Relaxed point defects in Mn2TiN3 (P4/mmm)

Each is one defect in a periodic cell, named by the atoms that it adds and removes. Nearby atoms may have rearranged, and its site needn't be the most stable one. Unless it was free, the lattice is the bulk crystal's, which may come from another functional.

One N vacancy (Mn32N47Ti16, net moment 0.3 μB), relaxed in r2SCAN:
95
Lattice="-5.9628 -5.9628 0 14.8727 3.0159 0 0 0 12.6713" pbc="T T T"
N -4.478 -4.478 0
N -1.502 -4.461 0
Mn -2.981 -2.981 0
Mn -0.008 -2.984 0
Mn 2.973 -2.973 0
Mn 5.926 -2.955 0
N -1.485 -1.485 0
N 1.488 -1.488 0
N 4.455 -1.473 0
N 7.422 -1.459 0
Mn 0 0 0
Mn 2.984 0.008 0
Mn 5.937 0.026 0
Mn 8.918 0.037 0
N 7.436 1.508 0
N 10.412 1.514 0
Ti -4.482 -4.482 2.069
Ti -1.506 -4.457 2.098
N -2.981 -2.981 2.138
N -0.009 -2.97 2.133
N 2.964 -2.964 2.136
N 5.94 -2.956 2.133
Ti -1.481 -1.481 2.069
Ti 1.484 -1.484 2.061
Ti 4.455 -1.473 2.098
Ti 7.426 -1.463 2.061
N 0 0 2.083
N 2.97 0.009 2.133
N 5.946 0.017 2.136
N 8.919 0.023 2.133
Ti 7.436 1.508 2.098
Ti 10.416 1.51 2.098
N -1.508 -4.455 4.216
Mn -2.981 -2.981 4.243
N 4.455 -1.473 4.215
Mn 0 0 4.218
N 7.436 1.508 4.215
N 10.417 1.508 4.216
N -4.509 -4.509 4.268
Mn -0.004 -2.96 4.251
Mn 2.97 -2.97 4.253
Mn 5.95 -2.951 4.251
N -1.454 -1.454 4.268
N 1.454 -1.454 4.277
N 7.456 -1.493 4.277
Mn 2.96 0.004 4.251
Mn 5.939 0.023 4.253
Mn 8.914 0.013 4.251
Mn -4.485 -4.485 6.336
Mn -1.537 -4.426 6.336
N -2.981 -2.981 6.336
N 2.972 -2.972 6.336
N -0.001 -2.888 6.336
N 6.022 -2.948 6.336
Mn -1.478 -1.478 6.336
Mn 1.511 -1.511 6.336
Mn 4.455 -1.473 6.336
Mn 7.399 -1.436 6.336
N 8.911 -0.059 6.336
N 2.888 0.001 6.336
N 5.938 0.025 6.336
Mn 7.436 1.508 6.336
Mn 10.447 1.479 6.336
N -4.509 -4.509 8.403
Mn -2.981 -2.981 8.428
Mn -0.004 -2.96 8.421
Mn 2.97 -2.97 8.418
Mn 5.95 -2.951 8.421
N -1.454 -1.454 8.403
N 1.454 -1.454 8.394
N 7.456 -1.493 8.394
Mn 2.96 0.004 8.421
Mn 5.939 0.023 8.418
Mn 8.914 0.013 8.421
N -1.508 -4.455 8.455
N 4.455 -1.473 8.457
Mn 0 0 8.453
N 7.436 1.508 8.457
N 10.417 1.508 8.455
N -2.981 -2.981 10.534
N -0.009 -2.97 10.538
N 2.964 -2.964 10.535
N 5.94 -2.956 10.538
N 2.97 0.009 10.538
N 5.946 0.017 10.535
N 8.919 0.023 10.538
Ti -4.482 -4.482 10.603
Ti -1.506 -4.457 10.573
Ti -1.481 -1.481 10.603
Ti 1.484 -1.484 10.611
Ti 4.455 -1.473 10.574
Ti 7.426 -1.463 10.611
N 0 0 10.588
Ti 7.436 1.508 10.574
Ti 10.416 1.51 10.573
